Relaxed crystal structures

BiOSe (I4/mmm), relaxed in r2SCAN:
{"group": "I4/mmm", "cell": {"a": 3.994, "c": 15.541}, "sites": [["Bi", "4e", 0, 0, 0.1694], ["O", "4d", 0, 0.5, 0.25], ["Se", "4e", 0, 0, 0.4245]]}

KBa7Bi3Se3 (R3), relaxed in r2SCAN:
{"group": "R3", "cell": {"a": 14.525, "c": 9.022}, "sites": [["K", "3a", 0, 0, 0.15], ["Ba", "3a", 0, 0, 0.647], ["Ba", "9b", 0.8697, 0.2585, 0.6255], ["Ba", "9b", 0.3767, 0.2596, 0.1437], ["Se", "9b", 0.8315, 0.0445, 0.4371], ["Bi", "9b", 0.8308, 0.7865, 0.9221]]}

LiBa2BiSe (P63/mmc), relaxed in r2SCAN:
{"group": "P6_3/mmc", "cell": {"a": 4.889, "c": 16.802}, "sites": [["Ba", "4f", "1/3", "2/3", 0.1088], ["Li", "2b", 0, 0, 0.25], ["Bi", "2d", "1/3", "2/3", 0.75], ["Se", "2a", 0, 0, 0]]}

LiSr2BiSe (P63/mmc), relaxed in r2SCAN:
{"group": "P6_3/mmc", "cell": {"a": 4.711, "c": 15.672}, "sites": [["Sr", "4f", "1/3", "2/3", 0.1087], ["Li", "2b", 0, 0, 0.25], ["Bi", "2d", "1/3", "2/3", 0.75], ["Se", "2a", 0, 0, 0]]}

LiBaSrBiSe (P4/nmm), relaxed in r2SCAN:
{"group": "P4/nmm", "origin": 2, "cell": {"a": 4.77, "c": 14.242}, "sites": [["Li", "2a", 0.75, 0.25, 0], ["Bi", "2c", 0.25, 0.25, 0.1219], ["Sr", "2c", 0.25, 0.25, 0.8304], ["Ba", "2c", 0.25, 0.25, 0.3821], ["Se", "2c", 0.25, 0.25, 0.6135]]}

NaBa7Bi3Se3 (R3), relaxed in r2SCAN:
{"group": "R3", "cell": {"a": 14.406, "c": 9.134}, "sites": [["Na", "3a", 0, 0, 0.095], ["Ba", "3a", 0, 0, 0.6771], ["Ba", "9b", 0.8641, 0.2637, 0.6723], ["Ba", "9b", 0.3768, 0.2616, 0.1912], ["Se", "9b", 0.8285, 0.0475, 0.4904], ["Bi", "9b", 0.8289, 0.7835, 0.9657]]}

LiBaSrBiSe (P63mc), relaxed in r2SCAN:
{"group": "P6_3mc", "cell": {"a": 4.804, "c": 16.182}, "sites": [["Se", "2a", 0, 0, 0], ["Ba", "2b", "1/3", "2/3", 0.1179], ["Li", "2a", 0, 0, 0.2732], ["Bi", "2b", "1/3", "2/3", 0.7632], ["Sr", "2b", "1/3", "2/3", 0.4002]]}

NaBa2BiSe (P63/mmc), relaxed in r2SCAN:
{"group": "P6_3/mmc", "cell": {"a": 5.145, "c": 15.972}, "sites": [["Ba", "4f", "1/3", "2/3", 0.1058], ["Na", "2b", 0, 0, 0.25], ["Bi", "2d", "1/3", "2/3", 0.75], ["Se", "2a", 0, 0, 0]]}

LiSr2BiSe (P4/nmm), relaxed in r2SCAN:
{"group": "P4/nmm", "origin": 2, "cell": {"a": 4.651, "c": 14.022}, "sites": [["Li", "2a", 0.75, 0.25, 0], ["Bi", "2c", 0.25, 0.25, 0.1274], ["Sr", "2c", 0.25, 0.25, 0.8223], ["Sr", "2c", 0.25, 0.25, 0.3864], ["Se", "2c", 0.25, 0.25, 0.6061]]}

LiSr2BiSe (P21/m), relaxed in r2SCAN:
{"group": "P2_1/m", "cell": {"a": 7.931, "b": 4.757, "c": 7.951, "beta": 91.45}, "sites": [["Li", "2e", 0.1857, 0.25, 0.0844], ["Bi", "2e", 0.7658, 0.25, 0.0913], ["Se", "2e", 0.2559, 0.25, 0.4045], ["Sr", "2e", -0.0023, 0.25, 0.706], ["Sr", "2e", 0.4972, 0.25, 0.7405]]}
